Relaxed structures: I4/mmm Ba2ZrO4(110) on Cmc21 Si2N2O(110)

2 cells of Ba2ZrO4(110) on 3 of Si2N2O(110), with [1-1-1] along [1-12]; the film is strained by −0.8% and −3.7% in the plane and +1.8% along its normal. The learned potential PET-MAD placed the film on the substrate, for up to three pairs of terminations. DFT then relaxed up to 6 Å on each side of the interface, with the rest of the substrate held and the rest of the film rigid, and the same atoms of each slab alone.

The interface (28 Ba, 48 N, 80 O, 48 Si and 14 Zr atoms), relaxed in r2SCAN+rVV10:
218
Lattice="4.8488 5.2174 0 -9.6977 5.2174 0 0 0 53.76" pbc="T T F"
N -4.121 2.259 7.413
N 0.728 2.259 7.413
N -4.121 7.476 7.413
Si -2.618 2.621 7.83
Si 2.231 2.621 7.83
Si -2.618 7.838 7.83
O -6.883 4.103 7.94
O -2.034 4.103 7.94
O 2.815 4.103 7.94
N -1.668 1.462 8.572
N -6.517 6.679 8.572
N -1.668 6.679 8.572
Si 0.028 1.683 8.813
Si -4.821 6.901 8.813
Si 0.028 6.901 8.813
Si -7.272 5.224 9.092
Si -2.423 5.224 9.092
Si 2.426 5.224 9.092
N -8.953 5.407 9.381
N -4.104 5.407 9.381
N 0.745 5.407 9.381
O -4.628 2.77 10.048
O 0.22 2.77 10.048
O -4.628 7.987 10.048
Si -4.852 4.314 10.498
Si -0.003 4.314 10.498
Si -4.852 9.531 10.498
N -6.53 4.71 10.557
N -1.681 4.71 10.557
N 3.168 4.71 10.557
N -4.102 4.506 12.037
N 0.747 4.506 12.037
N -4.102 9.723 12.037
Si -7.277 4.879 12.1
Si -2.429 4.879 12.1
Si 2.42 4.879 12.1
O -2.17 1.174 12.631
O -7.019 6.391 12.631
O -2.17 6.391 12.631
N -6.524 3.775 13.191
N -1.675 3.775 13.191
N 3.174 3.775 13.191
Si -4.85 4.005 13.507
Si -0.001 4.005 13.507
Si -4.85 9.223 13.507
Si -2.425 2.328 13.745
Si -7.274 7.545 13.745
Si -2.425 7.545 13.745
N -4.1 2.558 14.061
N 0.749 2.559 14.061
N -4.1 7.776 14.061
O -9.443 5.16 14.622
O -4.594 5.16 14.622
O 0.255 5.16 14.622
Si -0.001 1.455 15.157
N -1.675 1.841 15.222
Si -4.85 6.672 15.157
Si -0.001 6.672 15.157
N -6.524 7.058 15.222
N -1.675 7.058 15.222
N 0.749 1.605 16.699
N -4.1 6.823 16.699
N 0.749 6.823 16.699
Si -2.425 1.991 16.764
Si -7.274 7.208 16.764
Si -2.425 7.208 16.764
O -2.17 3.503 17.299
O 2.679 3.503 17.299
O -2.17 8.721 17.299
N -6.524 6.105 17.86
N -1.675 6.105 17.86
N 3.174 6.105 17.86
Si -0.001 1.118 18.176
Si -4.85 6.335 18.176
Si -0.001 6.335 18.176
Si -7.274 4.658 18.414
Si -2.425 4.658 18.414
Si 2.423 4.658 18.414
N -8.948 4.888 18.73
N -4.1 4.888 18.73
N 0.749 4.888 18.73
O 0.255 2.272 19.29
O -4.594 7.489 19.29
O 0.255 7.489 19.29
Si -4.85 3.78 19.817
Si -0.005 3.782 19.821
Si -4.853 9.007 19.826
N -6.522 4.167 19.889
N -1.678 4.163 19.892
N 3.168 4.166 19.893
N -4.09 3.905 21.358
N 0.731 3.934 21.366
Si -2.414 4.315 21.443
Si 2.403 4.335 21.434
Si -7.262 4.359 21.432
N -4.101 9.222 21.368
O -6.994 5.886 21.926
O 2.623 5.857 21.938
O -2.184 5.843 21.954
N -6.536 8.472 22.549
N -1.648 8.47 22.538
N -1.706 3.215 22.574
Si -4.811 3.354 22.814
Si -0.014 3.416 22.833
Si -4.867 8.745 22.835
Si -7.279 6.999 23.132
Si -2.367 6.994 23.113
Si -2.393 1.701 23.172
N -4.071 7.264 23.28
N 0.747 1.987 23.388
N 0.767 7.194 23.507
O -4.398 4.593 23.889
Si -5.021 6.063 23.889
O 0.209 4.551 23.984
O -4.563 9.788 24.041
Si -0.041 0.921 24.517
Si -0.113 6.072 24.517
N -6.468 6.401 24.5
N -1.664 1.295 24.619
N -1.726 6.535 24.585
Ba -2.399 3.945 25.835
O 0.715 0.968 25.952
O 0.175 5.928 26.116
O -4.761 3.523 26.761
Zr -1.235 7.297 27.092
Ba -4.299 9.12 27.148
O 2.903 3.245 27.231
O -3.218 6.748 27.218
Ba -5.72 5.802 27.256
Zr 0.978 2.475 27.402
Ba 2.248 5.796 27.415
O -1.031 2.561 27.516
O -2.012 8.898 28.586
O -8.227 6.256 28.663
O -0.572 6.471 28.745
O 0.855 3.826 28.914
O -5.519 5.937 30.014
Ba -4.303 3.254 30.196
Zr -7.387 4.976 30.179
Zr -0.059 5.078 30.212
Ba -3.039 6.811 30.178
Ba 2.944 3.204 30.336
O -4.411 9.352 30.289
Ba -0.673 1.757 30.363
O -1.954 4.261 30.428
O 1.847 6.056 30.356
O -6.71 3.778 31.719
O 0.564 3.778 31.719
O -7.92 6.386 31.72
O -0.647 6.386 31.72
O -0.742 1.607 33.223
Zr 1.169 2.474 33.223
O -4.192 3.341 33.225
O 3.081 3.341 33.225
Ba -1.826 4.299 33.225
Ba -5.532 5.868 33.225
Ba 1.742 5.868 33.225
O -3.166 6.825 33.223
Zr -1.255 7.691 33.223
Ba -4.25 9.517 33.225
O -6.708 3.777 34.729
O 0.565 3.777 34.729
O -7.922 6.387 34.728
O -0.649 6.387 34.728
Ba -0.614 1.691 36.234
Ba -4.319 3.259 36.234
Ba 2.954 3.259 36.234
O -1.954 4.216 36.232
Zr -7.316 5.082 36.233
Zr -0.043 5.082 36.233
O -5.404 5.95 36.234
O 1.869 5.95 36.234
Ba -3.038 6.908 36.234
O -4.378 9.433 36.232
O -6.71 3.778 37.737
O 0.564 3.778 37.737
O -7.92 6.386 37.738
O -0.647 6.386 37.738
O -0.742 1.607 39.242
Zr 1.169 2.474 39.242
O -4.192 3.341 39.243
O 3.081 3.341 39.243
Ba -1.826 4.299 39.243
Ba -5.532 5.868 39.244
Ba 1.742 5.868 39.244
O -3.166 6.825 39.242
Zr -1.255 7.691 39.242
Ba -4.25 9.517 39.243
O -6.708 3.777 40.747
O 0.565 3.777 40.747
O -7.922 6.387 40.746
O -0.649 6.387 40.746
Ba -0.604 1.702 42.237
Ba -4.333 3.265 42.226
Ba 2.94 3.265 42.226
Ba -3.028 6.92 42.237
O -1.968 4.222 42.281
Zr -7.304 5.055 42.279
Zr -0.031 5.055 42.279
O -5.403 5.966 42.288
O 1.87 5.966 42.288
O -4.392 9.439 42.281
O -7.981 6.495 43.621
O -0.708 6.495 43.621
O -6.748 3.85 43.833
O 0.526 3.85 43.833
Ba -1.859 4.176 45.229
Ba -5.432 5.814 45.234
Ba 1.842 5.814 45.234
Ba -4.284 9.394 45.229
O -0.731 1.828 45.344
Zr 1.274 2.247 45.292
O -4.359 3.473 45.333
O 2.914 3.473 45.333
O -3.156 7.045 45.344
Zr -1.15 7.465 45.292
O -7.737 5.973 46.353
O -0.464 5.973 46.353

The strained slab of I4/mmm Ba2ZrO4(110) alone (28 Ba, 56 O and 14 Zr atoms), relaxed in r2SCAN+rVV10:
98
Lattice="4.8488 5.2174 0 -9.6977 5.2174 0 0 0 33.6" pbc="T T F"
O -7.744 5.999 6.676
O -0.47 5.999 6.676
O -0.734 1.836 7.704
O -4.356 3.482 7.729
O 2.917 3.481 7.73
O -3.158 7.053 7.704
Zr 1.268 2.267 7.751
Ba -1.861 4.199 7.8
Ba -5.445 5.834 7.8
Ba 1.829 5.833 7.799
Zr -1.156 7.485 7.751
Ba -4.285 9.416 7.8
O -6.743 3.848 9.205
O 0.531 3.848 9.205
O -7.983 6.493 9.408
O -0.709 6.493 9.408
O -5.408 5.974 10.748
O 1.865 5.974 10.748
Ba -0.603 1.705 10.799
Ba -4.34 3.273 10.804
Ba 2.933 3.272 10.803
O -1.965 4.227 10.759
Zr -7.304 5.061 10.757
Zr -0.031 5.061 10.757
Ba -3.027 6.922 10.799
O -4.389 9.444 10.759
O -6.708 3.784 12.285
O 0.565 3.784 12.285
O -7.919 6.391 12.287
O -0.646 6.391 12.287
O -0.741 1.613 13.79
Zr 1.171 2.479 13.79
O -4.191 3.346 13.792
O 3.082 3.346 13.792
Ba -1.825 4.305 13.792
Ba -5.53 5.873 13.792
Ba 1.743 5.873 13.792
O -3.165 6.83 13.79
Zr -1.254 7.697 13.79
Ba -4.249 9.522 13.792
O -6.707 3.783 15.296
O 0.566 3.783 15.296
O -7.921 6.392 15.294
O -0.647 6.392 15.294
Ba -0.613 1.696 16.801
Ba -4.318 3.264 16.801
Ba 2.955 3.265 16.801
O -1.953 4.221 16.799
Zr -7.315 5.088 16.799
Zr -0.042 5.088 16.799
O -5.403 5.955 16.801
O 1.87 5.955 16.801
Ba -3.037 6.913 16.801
O -4.377 9.439 16.799
O -6.708 3.784 18.303
O 0.565 3.784 18.303
O -7.919 6.391 18.305
O -0.646 6.391 18.305
O -0.741 1.613 19.808
Zr 1.171 2.479 19.808
O -4.191 3.346 19.81
O 3.082 3.346 19.81
Ba -1.825 4.305 19.81
Ba -5.53 5.873 19.81
Ba 1.743 5.873 19.81
O -3.165 6.83 19.808
Zr -1.254 7.697 19.808
Ba -4.249 9.522 19.81
O -6.707 3.783 21.314
O 0.566 3.783 21.314
O -7.921 6.392 21.312
O -0.647 6.392 21.312
Ba -0.603 1.708 22.804
Ba -4.332 3.271 22.793
Ba 2.941 3.271 22.793
O -1.967 4.227 22.848
Zr -7.303 5.061 22.846
Zr -0.029 5.061 22.846
Ba -3.027 6.925 22.804
O -4.391 9.444 22.848
O -5.402 5.972 22.855
O 1.871 5.972 22.855
O -7.98 6.5 24.188
O -0.706 6.5 24.188
O -6.747 3.855 24.4
O 0.527 3.855 24.4
Ba -1.858 4.182 25.796
Ba -5.43 5.819 25.801
Ba 1.843 5.819 25.801
Ba -4.282 9.399 25.796
O -0.73 1.834 25.911
Zr 1.276 2.253 25.859
O -4.358 3.479 25.9
O 2.915 3.479 25.9
O -3.154 7.051 25.911
Zr -1.149 7.47 25.859
O -7.736 5.978 26.92
O -0.463 5.978 26.92
